Relaxed structures from a DFT study of N on O's site in amorphous In-Ga oxide (In:Ga = 3:1)

They can include metastable forms and reference structures, such as a clean host or a free molecule. Learned potentials proposed many of the starting structures, and made any amorphous part.

A periodic cell (Ga18In54NO107, charge +1), relaxed in r2SCAN:
180
Lattice="13.2629 0 0 0 13.2629 0 0 0 13.2629" pbc="T T T"
Ga 2.136 3.389 0.061
In 10.457 12.795 0.059
O 4.417 10.136 0.176
O 1.495 1.355 0.271
Ga 7.425 1.594 0.337
O 5.248 7.512 0.311
O 10.69 8.785 0.545
O 9.09 1.06 0.82
In 10.421 2.693 0.883
O 0.777 4.301 1.03
In 7.418 4.864 0.981
O 7.776 9.088 1.033
O 0.823 9.446 1.023
O 4.149 12.891 0.963
In 2.591 10.75 1.148
O 12.378 11.829 1.136
O 9.525 11.353 1.236
In 4.019 6.165 1.399
In 12.221 5.253 1.533
O 2.118 7.079 1.451
In 9.192 7.568 1.499
O 5.517 4.719 1.636
In 5.716 9.181 1.597
O 2.857 2.897 1.849
O 6.453 11.474 1.769
O 6.453 1.572 1.952
In 11.254 10.207 2.03
O 8.749 3.569 2.06
In 4.854 2.895 2.212
O 10.579 6.212 2.224
O 11.725 3.344 2.261
In 1.897 1.083 2.397
O 1.666 12.2 2.416
O 7.868 6.317 2.7
In 0.652 7.899 2.702
In 8.193 10.695 2.746
In 5.474 12.996 2.819
In 1.516 4.525 2.936
O 4.836 7.616 2.953
O 3.468 10.142 2.993
O 9.68 9.2 3.133
Ga 13.105 12.262 3.051
O 0.005 0.825 3.329
O 3.303 5.395 3.344
O 13.239 5.982 3.348
In 8.139 2.054 3.511
O 12.51 9.199 3.509
In 9.478 5.106 3.581
O 6.738 9.35 3.629
O 11.38 11.766 3.552
O 3.655 0.563 3.67
O 10.096 1.352 3.835
Ga 3.555 8.533 3.919
In 6.699 7.254 4.095
In 12.062 2.399 4.163
O 4.931 3.152 4.24
In 2.925 11.826 4.199
O 8.522 12.063 4.32
O 0.838 3.194 4.35
O 1.82 8.246 4.409
Ga 10.178 12.844 4.373
O 6.67 0.892 4.484
O 5.269 11.721 4.549
O 11.024 4.226 4.75
Ga 4.304 4.814 4.738
O 0.636 11.463 4.741
O 8.283 3.74 4.787
In 10.733 8.802 4.873
O 10 6.779 5.031
O 5.94 5.559 5.091
Ga 5.899 10.084 5.121
Ga 0.306 9.589 5.216
In 12.139 5.85 5.453
O 4.487 8.917 5.482
In 4.911 1.611 5.58
O 12.74 7.793 5.777
In 7.047 12.613 5.921
Ga 7.034 4.376 5.989
O 10.974 13.114 6.047
O 7.1 7.675 6.119
O 11.96 10.189 6.093
In 1.619 3.462 6.222
O 3.413 6.287 6.238
O 2.849 11.947 6.208
O 2.943 1.786 6.357
N 3.43 4.764 6.422
O 11.99 2.553 6.495
In 1.504 7.304 6.509
O 6.917 10.591 6.534
In 12.713 12.091 6.541
In 10.146 3.716 6.636
O 9.567 9.187 6.617
O 0.642 5.331 6.666
O 1.458 9.407 6.761
In 8.96 6.969 6.874
O 5.433 0.206 6.973
O 6.1 3.122 6.993
In 5.161 7.543 6.997
Ga 2.509 0.222 7.146
O 9.041 2.074 7.342
O 8.307 4.88 7.256
O 11.023 5.53 7.328
Ga 9.866 0.417 7.436
O 8.552 12.41 7.408
O 0.671 0.233 7.645
In 3.021 10.429 7.637
Ga 8.506 10.439 7.593
In 11.38 9.431 8.005
In 4.525 4.037 8.206
O 5.512 5.953 8.178
O 4.666 9.296 8.174
In 12.684 1.946 8.32
O 1.233 3.141 8.311
O 1.895 6.928 8.542
Ga 1.217 5.155 8.61
O 9.956 7.541 8.627
O 12.575 11.281 8.581
In 7.623 2.949 8.668
O 3.063 12.514 8.665
O 11.014 0.562 8.863
Ga 11.518 6.364 8.945
O 7.553 9.142 8.862
In 5.015 0.127 9.012
O 12.508 7.992 8.967
O 9.878 10.583 8.97
O 4.169 2.095 9.149
Ga 5.971 9.969 9.33
O 6.342 11.762 9.313
O 12.867 5.109 9.443
O 1.977 10.259 9.592
In 0.999 12.242 9.553
O 2.891 4.627 9.688
O 6.785 1.268 9.757
O 6.085 3.943 9.899
Ga 8.742 8.143 9.864
In 1.11 8.271 9.932
In 2.413 2.586 10.15
O 9.095 3.437 10.137
In 6.141 6 10.095
In 11.009 11.981 10.073
O 12.365 2.36 10.328
O 8.037 6.487 10.361
O 1.728 0.694 10.689
In 7.599 12.801 10.693
O 11.014 6.187 10.813
In 10.413 2.01 10.864
O 5.205 9.512 10.934
O 4.479 6.639 11.037
O 12.86 12.491 11.132
O 9.555 0.092 11.15
In 3.337 10.606 11.206
In 5.701 2.417 11.308
Ga 2.962 5.613 11.278
O 1.298 6.428 11.271
O 4.394 12.427 11.281
In 9.297 5.113 11.442
O 9.514 8.686 11.376
In 12.773 4.871 11.525
O 13.133 8.997 11.632
O 1.081 3.392 11.725
O 2.722 8.643 11.8
In 0.075 1.292 11.928
O 3.736 2.312 12.045
In 11.347 7.917 12.011
O 7.447 11.233 12.04
Ga 4.537 8.207 12.061
O 10.86 11.096 12.066
O 6.511 0.585 12.377
O 10.832 3.877 12.395
In 3.061 0.309 12.493
O 1.926 11.558 12.543
In 13.092 10.907 12.624
O 11.467 1.278 12.837
O 7.13 3.236 12.778
In 8.994 10.09 12.798
O 3.235 4.927 12.971
In 1.169 7.727 12.975
In 5.7 11.887 13.036
O 12.577 6.472 13.094
O 8.662 6.064 13.186

A periodic cell (Ga18In54NO107, charge +1), relaxed in HSE06:
180
Lattice="13.2629 0 0 0 13.2629 0 0 0 13.2629" pbc="T T T"
Ga 2.074 3.393 0.085
In 10.48 12.791 0.065
O 1.512 1.371 0.241
O 4.399 10.203 0.241
O 5.204 7.533 0.301
Ga 7.446 1.603 0.358
O 10.683 8.785 0.546
O 9.118 1.067 0.796
In 10.438 2.689 0.888
In 7.436 4.857 1.01
O 7.779 9.088 1.023
O 4.208 13.049 0.964
O 0.754 4.283 1.08
O 0.814 9.39 1.059
O 12.386 11.796 1.113
In 2.534 10.684 1.175
O 9.537 11.347 1.222
In 4.01 6.162 1.391
O 2.105 7.045 1.456
In 9.19 7.573 1.502
O 5.516 4.723 1.599
In 12.224 5.269 1.567
In 5.721 9.182 1.568
O 2.861 2.876 1.849
O 6.467 11.5 1.771
O 6.475 1.611 1.964
In 11.268 10.204 2.03
O 8.762 3.567 2.063
In 4.855 2.91 2.194
O 10.568 6.214 2.223
O 11.701 3.365 2.275
In 1.945 1.043 2.358
O 1.677 12.184 2.425
O 7.882 6.324 2.717
In 0.667 7.892 2.731
In 8.199 10.694 2.725
In 5.492 13.015 2.816
O 4.834 7.622 2.933
In 1.515 4.52 2.964
O 3.432 10.141 3.021
O 9.696 9.217 3.136
Ga 13.127 12.283 3.08
O 0.048 0.851 3.31
O 3.316 5.362 3.331
O 13.246 5.988 3.35
In 8.15 2.068 3.523
O 12.517 9.195 3.526
O 11.398 11.789 3.517
In 9.496 5.114 3.592
O 6.743 9.342 3.601
O 3.665 0.533 3.677
O 10.101 1.357 3.832
Ga 3.568 8.531 3.924
In 6.678 7.254 4.082
In 12.07 2.413 4.167
O 4.921 3.13 4.223
In 2.945 11.822 4.215
O 8.534 12.063 4.287
Ga 10.185 12.845 4.348
O 0.803 3.253 4.402
O 1.842 8.228 4.418
O 6.682 0.89 4.467
O 5.288 11.713 4.531
Ga 4.318 4.792 4.728
O 8.287 3.751 4.772
O 11.031 4.244 4.77
O 0.63 11.471 4.766
In 10.742 8.809 4.873
O 10.036 6.795 5.045
O 5.948 5.544 5.064
Ga 5.92 10.08 5.098
Ga 0.316 9.585 5.233
In 4.892 1.583 5.543
In 12.151 5.852 5.489
O 4.536 8.888 5.463
O 12.781 7.78 5.785
In 7.06 12.605 5.887
Ga 7.052 4.387 5.984
O 10.97 13.088 6.023
O 7.1 7.652 6.104
O 11.97 10.171 6.104
In 1.648 3.471 6.242
O 2.87 11.937 6.216
O 2.918 1.759 6.295
O 3.411 6.273 6.272
N 3.443 4.783 6.408
O 11.943 2.523 6.497
In 1.517 7.3 6.528
O 6.947 10.589 6.502
O 9.583 9.184 6.626
In 12.697 12.082 6.556
In 10.154 3.728 6.651
O 0.658 5.33 6.691
O 1.495 9.4 6.756
O 5.463 0.216 6.936
In 8.963 6.985 6.857
O 6.125 3.14 6.992
In 5.176 7.553 7.001
Ga 2.501 0.219 7.137
O 8.331 4.907 7.226
O 11.048 5.522 7.348
Ga 9.87 0.42 7.408
O 9.055 2.089 7.365
O 8.551 12.42 7.375
O 0.672 0.218 7.642
Ga 8.515 10.449 7.587
In 3.017 10.438 7.666
In 11.378 9.445 8.014
In 4.524 4.031 8.174
O 5.495 5.96 8.178
O 4.679 9.316 8.159
In 12.674 1.924 8.304
O 1.201 3.134 8.306
Ga 1.189 5.153 8.623
O 1.848 6.94 8.565
O 9.911 7.513 8.635
O 12.597 11.269 8.577
In 7.612 2.927 8.664
O 3.072 12.517 8.658
O 11.047 0.513 8.8
O 7.555 9.183 8.888
O 9.896 10.611 8.947
In 5.023 0.158 8.955
O 4.095 2.083 8.993
Ga 11.493 6.374 8.965
O 12.465 8.011 9.005
Ga 5.96 9.99 9.346
O 6.311 11.788 9.34
O 12.85 5.129 9.476
In 1.008 12.241 9.545
O 1.983 10.26 9.627
O 2.862 4.615 9.676
O 6.75 1.271 9.762
O 6.06 3.917 9.882
Ga 8.72 8.14 9.877
In 1.081 8.278 9.948
In 2.431 2.571 10.129
In 6.13 5.963 10.08
In 11.008 12.009 10.056
O 9.052 3.443 10.154
O 12.332 2.318 10.307
O 7.987 6.512 10.422
O 1.724 0.695 10.682
In 7.586 12.814 10.711
O 10.987 6.19 10.834
In 10.397 2.052 10.904
O 5.175 9.493 10.933
O 4.473 6.578 11.043
O 9.546 0.132 11.099
O 12.87 12.481 11.113
In 5.753 2.425 11.34
Ga 2.937 5.575 11.28
O 1.298 6.435 11.287
In 3.325 10.596 11.267
O 4.377 12.396 11.335
O 9.52 8.704 11.369
In 12.762 4.881 11.536
In 9.274 5.12 11.451
O 1.055 3.393 11.724
O 13.124 8.988 11.664
O 2.719 8.636 11.837
In 0.075 1.291 11.9
O 3.775 2.287 11.932
In 11.334 7.914 12.025
Ga 4.522 8.156 12.016
O 10.841 11.13 12.043
O 7.435 11.252 12.056
O 6.545 0.602 12.385
O 10.798 3.841 12.372
In 3.078 0.327 12.486
In 13.078 10.918 12.597
O 1.908 11.543 12.59
O 11.493 1.266 12.85
O 7.147 3.242 12.794
In 8.988 10.104 12.787
O 3.204 4.892 12.974
In 1.161 7.706 12.992
O 12.564 6.445 13.095
In 5.69 11.925 13.063
O 8.664 6.051 13.205

A periodic cell (Ga18In54NO107, net moment 1 μB), relaxed in r2SCAN:
180
Lattice="13.2629 0 0 0 13.2629 0 0 0 13.2629" pbc="T T T"
In 10.409 12.799 0.037
Ga 2.168 3.364 0.058
O 4.42 10.182 0.155
O 1.482 1.29 0.276
Ga 7.351 1.672 0.341
O 5.213 7.576 0.415
O 10.667 8.78 0.527
O 9.021 1.081 0.787
In 10.385 2.688 0.891
In 7.423 4.885 0.941
O 0.753 4.246 1.017
O 7.72 9.12 1.041
O 0.853 9.406 1.022
O 4.142 12.904 0.965
In 2.603 10.714 1.175
O 9.52 11.358 1.224
O 12.412 11.781 1.153
In 4.008 6.195 1.444
In 12.235 5.269 1.537
O 2.056 6.983 1.482
In 9.16 7.598 1.512
O 5.531 4.774 1.575
In 5.595 9.258 1.714
O 2.867 2.843 1.829
O 6.466 11.555 1.758
O 6.393 1.742 1.966
O 8.749 3.606 2.036
In 11.23 10.211 2.023
O 10.588 6.245 2.218
O 11.674 3.383 2.256
In 1.922 1.033 2.39
In 4.785 3.127 2.474
O 1.72 12.127 2.507
O 7.879 6.317 2.705
In 0.631 7.932 2.697
In 8.169 10.715 2.723
In 5.518 13.13 2.757
In 1.521 4.505 2.905
O 3.646 10.046 2.943
O 4.809 7.588 3.068
O 9.639 9.207 3.126
Ga 13.123 12.219 3.115
O 0.002 0.793 3.275
O 3.391 5.176 3.301
O 0.001 5.982 3.358
In 8.12 2.105 3.488
O 12.436 9.186 3.496
O 11.355 11.769 3.54
In 9.505 5.121 3.579
O 6.731 9.364 3.633
O 3.695 0.599 3.67
O 10.087 1.374 3.791
In 12.063 2.379 4.1
In 6.682 7.232 4.083
Ga 3.571 8.438 4.175
In 3.123 11.758 4.157
O 0.799 3.169 4.278
O 1.739 8.541 4.327
O 8.506 12.097 4.301
Ga 10.165 12.866 4.338
O 6.664 0.973 4.481
O 4.96 3.306 4.479
O 5.36 11.821 4.481
O 8.271 3.777 4.755
O 11.042 4.21 4.764
O 0.559 11.478 4.81
In 10.725 8.799 4.852
Ga 4.126 5.082 5.004
O 10.02 6.779 5.046
Ga 5.959 10.18 5.101
O 5.907 5.608 5.186
Ga 0.326 9.594 5.243
In 12.206 5.827 5.448
In 4.782 1.592 5.544
O 3.51 6.907 5.604
O 4.432 9.305 5.597
O 12.811 7.754 5.769
In 7.053 12.705 5.908
Ga 7.001 4.355 5.964
O 10.979 13.154 6.007
O 7.059 7.792 6.081
O 11.937 10.129 6.113
O 2.876 11.828 6.147
In 1.401 3.218 6.238
O 2.784 1.575 6.261
O 12.211 2.59 6.489
N 3.317 4.225 6.49
In 1.575 7.287 6.468
O 6.926 10.681 6.545
O 0.759 5.285 6.633
O 9.531 9.196 6.595
In 12.65 12.049 6.573
In 10.196 3.754 6.65
In 8.903 7.024 6.836
O 1.429 9.373 6.839
In 5.118 7.639 6.918
O 5.405 0.241 6.959
Ga 2.455 0.053 7.111
O 6.182 3.115 7.067
O 8.322 4.947 7.19
O 9.133 2.118 7.345
O 11.126 5.495 7.329
Ga 9.885 0.428 7.416
O 8.551 12.465 7.403
In 3.079 10.343 7.592
Ga 8.499 10.473 7.577
O 0.648 0.129 7.693
In 11.364 9.389 8.02
O 5.308 5.985 8.093
In 4.53 3.948 8.229
O 4.677 9.241 8.281
In 12.681 1.869 8.37
O 1.211 3.064 8.384
O 1.969 6.883 8.493
Ga 1.268 5.105 8.573
O 9.974 7.524 8.588
O 12.555 11.206 8.614
O 3.077 12.418 8.633
In 7.643 2.949 8.662
O 11.058 0.492 8.815
O 7.562 9.134 8.841
Ga 11.549 6.339 8.943
O 9.86 10.587 8.949
In 5.006 0.086 9.002
O 12.519 7.966 8.986
O 4.2 2.041 9.256
O 6.365 11.757 9.325
O 12.925 5.112 9.443
Ga 6.001 9.96 9.373
O 2.008 10.203 9.617
In 1.012 12.158 9.57
O 6.801 1.277 9.745
O 2.906 4.59 9.708
Ga 8.76 8.139 9.832
O 6.083 3.978 9.87
In 6.113 6.051 9.94
In 1.141 8.229 9.895
O 9.113 3.472 10.089
In 11.008 11.964 10.074
In 2.39 2.551 10.17
O 8.006 6.503 10.317
O 12.334 2.321 10.363
O 1.723 0.643 10.689
In 7.603 12.845 10.703
O 11.014 6.158 10.798
In 10.388 2.07 10.948
O 5.272 9.496 10.989
O 9.573 0.127 11.135
O 4.553 6.597 11.104
O 12.86 12.455 11.14
O 1.333 6.426 11.247
In 3.36 10.565 11.24
In 5.655 2.439 11.27
Ga 3 5.603 11.282
O 9.528 8.682 11.347
O 4.391 12.409 11.268
In 9.258 5.132 11.418
In 12.799 4.851 11.514
O 13.148 8.969 11.64
O 1.065 3.352 11.742
O 2.773 8.599 11.834
In 0.068 1.242 11.948
In 11.352 7.899 12.005
O 7.476 11.284 12.046
O 3.692 2.322 12.06
Ga 4.592 8.184 12.096
O 10.832 11.095 12.062
O 6.467 0.629 12.379
O 10.761 3.843 12.374
In 3.062 0.289 12.494
In 13.098 10.879 12.637
O 1.93 11.524 12.563
O 7.15 3.284 12.703
In 8.972 10.066 12.794
O 11.466 1.264 12.893
O 3.212 4.943 12.989
In 1.197 7.693 12.97
In 5.704 11.901 13.03
O 12.583 6.44 13.065
O 8.667 6.106 13.166

A periodic cell (Ga18In54NO107, net moment 1 μB), relaxed in HSE06:
180
Lattice="13.2629 0 0 0 13.2629 0 0 0 13.2629" pbc="T T T"
Ga 2.095 3.313 0.079
O 4.382 10.239 0.138
In 10.52 12.766 0.073
O 1.457 1.278 0.252
Ga 7.367 1.684 0.347
O 5.136 7.6 0.411
O 10.655 8.818 0.51
O 9.056 1.1 0.68
In 10.406 2.683 0.933
O 12.294 11.767 0.885
O 0.737 4.255 1.032
In 7.431 4.884 0.968
O 7.702 9.136 0.998
O 4.002 12.961 1.023
O 0.837 9.395 1.051
In 2.553 10.7 1.21
O 9.513 11.367 1.202
In 3.974 6.191 1.446
O 2.051 7.009 1.528
In 9.161 7.639 1.504
O 5.536 4.811 1.602
In 12.232 5.297 1.578
In 5.567 9.268 1.673
O 6.462 11.61 1.703
O 2.845 2.78 1.852
O 6.39 1.779 1.958
O 8.756 3.613 2.037
In 11.299 10.261 1.986
O 10.555 6.244 2.188
In 2.054 0.867 2.296
O 11.694 3.394 2.279
In 4.762 3.16 2.451
In 8.159 10.707 2.646
O 7.907 6.336 2.718
O 1.692 12.02 2.7
In 5.602 13.163 2.748
In 0.642 7.986 2.787
In 1.495 4.476 2.918
O 3.777 10.048 2.853
O 4.782 7.555 3.062
O 9.668 9.261 3.08
O 3.373 5.128 3.293
O 0.015 6.021 3.334
O 0.177 0.877 3.404
O 11.466 11.89 3.405
In 8.125 2.161 3.501
O 12.42 9.245 3.523
In 9.528 5.17 3.607
O 6.757 9.325 3.559
Ga 13.246 12.324 3.562
O 3.778 0.515 3.679
O 10.091 1.404 3.701
In 6.635 7.201 4.035
In 12.067 2.416 4.145
In 3.342 11.666 4.147
Ga 3.582 8.437 4.174
O 1.804 8.859 4.238
O 8.525 12.087 4.204
Ga 10.164 12.88 4.199
O 6.698 0.98 4.446
O 0.679 3.386 4.424
O 5.504 11.769 4.441
O 4.918 3.266 4.464
O 8.27 3.816 4.746
O 11.04 4.267 4.787
In 10.71 8.88 4.821
Ga 4.137 5.065 4.984
O 10.137 6.85 5.058
Ga 6.073 10.1 5.082
O 5.904 5.59 5.18
O 0.453 11.542 5.17
Ga 0.389 9.601 5.394
In 4.723 1.532 5.469
In 12.273 5.836 5.467
O 4.51 9.281 5.545
O 3.488 6.915 5.584
O 13.083 7.691 5.681
In 7.068 12.694 5.845
O 10.898 13.115 5.877
Ga 7.052 4.408 6.002
O 7.036 7.809 6.008
O 2.966 11.768 6.098
O 2.728 1.503 6.189
O 11.937 10.003 6.21
In 1.488 3.227 6.277
O 12.056 2.535 6.49
N 3.38 4.208 6.493
O 9.484 9.215 6.549
O 6.954 10.692 6.532
In 1.652 7.235 6.604
In 10.221 3.809 6.688
O 0.811 5.253 6.749
In 8.916 7.115 6.777
In 12.411 12.027 6.814
O 5.451 0.285 6.895
In 5.135 7.639 6.899
O 1.529 9.317 6.918
Ga 2.376 13.23 7.017
O 6.274 3.193 7.139
O 8.407 5.074 7.113
Ga 9.865 0.462 7.309
O 11.221 5.504 7.35
O 8.523 12.513 7.359
O 9.19 2.172 7.461
In 3.117 10.365 7.638
Ga 8.504 10.498 7.56
O 0.646 0.057 7.721
O 5.293 6.004 8.102
In 11.333 9.321 8.103
In 4.557 3.932 8.238
O 4.711 9.243 8.244
In 12.67 1.811 8.311
O 1.174 3.013 8.382
O 11.255 0.188 8.459
O 1.973 6.852 8.618
O 9.972 7.538 8.579
O 3.081 12.406 8.569
In 7.636 2.896 8.741
Ga 1.237 5.072 8.652
O 12.582 11.057 8.718
In 4.991 0.113 8.91
O 7.563 9.16 8.852
O 9.861 10.61 8.879
Ga 11.565 6.316 8.98
O 12.547 7.919 9.006
O 4.133 2.025 9.145
O 6.308 11.778 9.325
Ga 5.996 9.971 9.379
O 12.902 5.062 9.531
In 1.019 12.132 9.567
O 2.867 4.544 9.732
O 2.034 10.212 9.673
O 6.712 1.283 9.777
Ga 8.739 8.13 9.827
O 6.035 3.966 9.905
In 6.09 6.03 9.948
In 1.15 8.239 9.946
In 10.968 12.003 10.022
In 2.377 2.505 10.147
O 9.052 3.518 10.16
O 12.23 2.131 10.28
O 7.969 6.512 10.319
O 1.71 0.611 10.684
In 7.576 12.859 10.693
O 9.532 0.246 10.807
O 10.994 6.183 10.821
In 10.344 2.152 11.044
O 5.231 9.444 10.961
O 4.531 6.525 11.131
O 12.841 12.435 11.104
In 5.644 2.443 11.323
Ga 2.972 5.541 11.317
O 1.323 6.394 11.329
O 9.508 8.681 11.339
In 3.362 10.548 11.308
O 4.362 12.393 11.305
In 9.244 5.181 11.445
In 12.823 4.9 11.594
O 13.128 8.945 11.65
O 0.997 3.303 11.74
O 2.739 8.572 11.841
In 0.035 1.212 11.9
O 10.647 11.185 11.937
O 3.675 2.287 12
In 11.321 7.907 12.026
O 7.413 11.3 12.013
Ga 4.555 8.133 12.058
O 6.45 0.641 12.409
O 10.753 3.869 12.409
In 3.03 0.277 12.465
In 13.11 10.86 12.534
O 1.909 11.507 12.598
O 7.11 3.295 12.734
In 8.939 10.112 12.749
O 11.448 1.284 12.859
O 3.185 4.868 13.019
In 1.18 7.689 13.026
In 5.664 11.937 13.023
O 12.558 6.456 13.101
O 8.624 6.127 13.176

A periodic cell (Ga18In54O108), relaxed in r2SCAN:
180
Lattice="13.2629 0 0 0 13.2629 0 0 0 13.2629" pbc="T T T"
Ga 2.054 3.33 0.012
O 4.364 10.223 0.115
In 10.493 12.801 0.092
O 1.389 1.35 0.172
Ga 7.341 1.679 0.405
O 5.144 7.587 0.426
O 10.652 8.878 0.52
O 9.037 1.119 0.691
O 12.29 11.828 0.876
O 3.687 12.851 0.893
In 10.37 2.718 0.966
O 0.703 4.294 0.955
In 7.362 4.933 0.97
O 7.664 9.18 1.041
O 0.8 9.452 1.02
In 2.519 10.813 1.134
O 9.476 11.403 1.233
In 12.179 5.338 1.538
In 3.952 6.171 1.459
O 2.069 7.07 1.472
In 9.147 7.685 1.505
O 5.451 4.725 1.567
In 5.506 9.269 1.716
O 2.793 2.806 1.826
O 6.373 11.644 1.764
In 11.29 10.324 2.023
O 6.454 1.766 2.067
O 8.723 3.687 2.09
In 2.139 0.819 2.167
O 11.715 3.425 2.266
O 10.576 6.367 2.271
In 4.717 3.066 2.494
O 7.792 6.364 2.624
In 0.624 8.014 2.715
In 8.129 10.687 2.683
O 1.641 12.055 2.707
In 1.436 4.423 2.864
O 3.669 10.043 2.859
O 4.759 7.559 3.093
O 9.701 9.284 3.122
In 5.877 13.171 3.052
O 3.305 5.101 3.321
O 0.028 6.046 3.267
O 11.422 12.03 3.349
O 0.211 1.025 3.378
O 3.909 0.565 3.543
O 12.47 9.333 3.549
Ga 13.206 12.483 3.515
In 8.098 2.258 3.588
In 9.427 5.259 3.6
O 6.707 9.36 3.614
O 10.046 1.46 3.651
In 6.674 7.247 4.071
In 3.409 11.76 4.103
O 8.389 12.197 4.147
In 11.991 2.438 4.16
Ga 3.529 8.472 4.158
Ga 10.065 12.929 4.161
O 1.699 8.662 4.361
O 5.057 3.375 4.457
O 0.511 3.629 4.542
O 5.532 11.724 4.588
O 6.732 1.087 4.683
O 10.94 4.321 4.72
O 8.268 3.875 4.894
In 10.725 8.665 4.855
Ga 4.113 5.113 4.986
O 9.475 6.914 4.981
O 0.362 11.693 5.131
O 5.866 5.7 5.269
Ga 0.254 9.787 5.252
Ga 6.07 9.983 5.255
In 12.437 5.577 5.412
O 3.405 6.902 5.574
O 4.344 9.365 5.581
In 4.827 1.822 5.747
O 12.647 7.62 5.672
O 10.767 13.168 5.847
O 2.722 1.526 6.044
O 6.785 8.043 6.042
O 2.86 11.816 6.024
In 6.974 12.705 6.024
Ga 6.959 4.464 6.064
O 11.833 10.096 6.128
In 1.6 3.274 6.247
O 11.837 2.555 6.441
In 1.461 7.387 6.44
O 3.478 4.169 6.463
In 10.031 3.89 6.62
O 9.434 9.236 6.579
O 0.895 5.319 6.687
O 6.89 10.714 6.687
O 1.298 9.436 6.841
In 12.317 12.116 6.783
In 8.649 7.225 6.869
In 4.907 7.636 6.939
Ga 2.328 0.03 6.95
O 5.333 0.295 7.006
O 6.149 3.181 7.13
Ga 9.796 0.546 7.304
O 8.217 5.134 7.276
O 11.179 5.491 7.263
O 9.045 2.218 7.456
In 3.011 10.384 7.527
O 8.507 12.534 7.457
O 0.584 0.157 7.649
Ga 8.485 10.52 7.621
In 11.294 9.338 8.024
O 5.261 6.009 8.118
In 12.596 1.918 8.247
O 1.134 3.09 8.293
In 4.485 4.011 8.289
O 4.585 9.274 8.267
O 11.204 0.251 8.436
O 1.964 6.995 8.473
O 2.975 12.431 8.515
Ga 1.243 5.218 8.587
O 9.909 7.525 8.577
O 12.502 11.101 8.672
In 7.545 2.924 8.783
O 7.498 9.086 8.842
Ga 11.501 6.328 8.891
O 12.495 7.933 8.935
In 4.859 0.101 9.035
O 3.998 2.064 9.013
O 9.8 10.556 8.961
Ga 5.948 9.968 9.333
O 6.285 11.774 9.311
O 12.899 5.131 9.438
In 0.944 12.171 9.495
O 1.969 10.233 9.582
O 2.825 4.642 9.67
O 6.599 1.309 9.845
O 5.973 3.997 9.945
Ga 8.723 8.155 9.855
In 1.09 8.284 9.878
In 6.077 6.081 9.97
In 10.9 12.039 9.998
In 2.296 2.581 10.079
O 12.155 2.25 10.233
O 8.978 3.54 10.19
O 7.957 6.533 10.362
O 1.627 0.672 10.585
In 7.503 12.862 10.703
O 9.465 0.261 10.804
O 10.985 6.197 10.782
O 5.226 9.472 10.951
In 10.278 2.177 11.057
O 4.501 6.588 11.128
O 12.766 12.506 11.051
In 3.333 10.556 11.191
O 4.329 12.442 11.193
Ga 2.942 5.609 11.296
O 1.283 6.446 11.258
In 5.606 2.495 11.411
O 9.448 8.693 11.389
In 12.776 4.95 11.522
In 9.232 5.21 11.464
O 13.086 8.978 11.594
O 0.959 3.365 11.658
In 13.223 1.282 11.834
O 2.725 8.607 11.804
O 3.599 2.31 11.947
O 10.628 11.207 11.943
In 11.287 7.937 12.018
Ga 4.541 8.195 12.098
O 7.349 11.354 12.084
In 2.898 0.277 12.321
O 10.729 3.918 12.435
O 1.835 11.497 12.439
O 6.342 0.671 12.501
In 13.019 10.899 12.476
O 11.393 1.332 12.832
O 7.103 3.297 12.779
In 8.902 10.16 12.776
O 3.156 4.884 12.97
In 1.16 7.749 12.977
O 12.536 6.508 13.076
In 5.566 11.985 13.084
O 8.635 6.152 13.207
